Relaxed structures: In0.875Ga0.125As/In0.6875Al0.0625Ga0.25As on InP(001)

Each layer is strained to the substrate's lattice, and an alloy is one quasirandom cell.

A superlattice of the two layers (Al2As48Ga8In38), relaxed in r2SCAN:
96
Lattice="8.3226 0 0 0 8.3226 0 0 0 36.6299" pbc="T T T"
In 0.012 4.16 0.818
Ga 4.153 4.16 0.812
In 0.011 8.319 0.759
In 4.15 8.319 0.765
As 2.078 0.014 2.348
As 6.245 -0.001 2.314
As 2.181 4.148 2.29
As 6.145 4.16 2.259
In 2.099 2.095 3.925
In 6.226 2.093 3.865
In 2.096 6.229 3.872
In 6.225 6.228 3.857
As 4.167 6.244 5.446
As 8.315 6.233 5.42
As 4.191 2.078 5.491
As 8.296 2.086 5.463
In 4.19 4.183 7.03
In 8.293 4.181 7.024
In 4.187 8.3 7.036
In 8.292 8.299 7.029
As 2.079 4.16 8.546
As 2.087 0 8.565
As 6.242 4.261 8.65
As 6.229 8.222 8.667
In 2.105 2.091 10.12
In 6.224 2.09 10.12
In 2.1 6.231 10.118
Ga 6.225 6.231 10.125
As 8.226 6.255 11.547
As 0.003 2.063 11.643
As 4.258 6.163 11.632
As 4.166 2.163 11.727
Ga 4.187 4.184 13.119
In 8.303 4.185 13.132
In 4.184 8.3 13.18
In 8.299 8.294 13.184
As 2.185 4.192 14.554
As 6.141 4.166 14.605
As 2.081 8.304 14.729
As 6.241 8.321 14.781
In 2.104 2.144 16.197
In 2.106 6.186 16.243
In 6.218 2.142 16.259
In 6.218 6.183 16.263
As 0.018 2.19 17.79
As 4.141 2.174 17.84
As 0.007 6.136 17.802
As 4.154 6.151 17.854
Ga 0.009 4.162 19.246
In 0.01 0.002 19.264
In 4.15 0.003 19.315
Al 4.151 4.161 19.263
As 2.078 4.173 20.625
As 6.244 4.159 20.593
As 6.257 8.321 20.842
As 2.065 8.308 20.873
In 2.075 2.16 22.301
In 6.248 2.162 22.287
In 6.247 6.156 22.294
In 2.075 6.157 22.353
As 4.167 2.187 23.864
As 8.317 2.188 23.871
As 4.189 6.135 23.907
As 8.294 6.134 23.914
In 4.189 0.02 25.348
In 8.297 0.02 25.349
Ga 4.183 4.14 25.333
Ga 8.302 4.14 25.336
As 2.08 4.154 26.646
As 6.244 4.071 26.741
As 2.08 8.317 26.872
As 6.244 0.104 26.967
In 2.078 2.151 28.322
Ga 6.246 2.16 28.32
In 2.076 6.16 28.321
In 6.245 6.178 28.32
As 4.26 2.203 29.784
As 8.226 2.189 29.803
As 4.162 6.131 29.88
As 8.32 6.145 29.898
In 4.183 0.029 31.266
In 8.298 0.028 31.323
Al 4.182 4.144 31.286
Ga 8.298 4.144 31.297
As 2.087 4.129 32.62
As 6.232 4.158 32.673
As 2.106 0.017 32.833
As 6.212 0.001 32.886
In 2.106 2.144 34.333
In 2.105 6.168 34.287
In 6.215 2.148 34.353
In 6.216 6.172 34.351
As 0.006 2.105 35.862
As 0.02 6.213 35.85
As 4.153 2.201 35.963
As 4.141 6.117 35.95
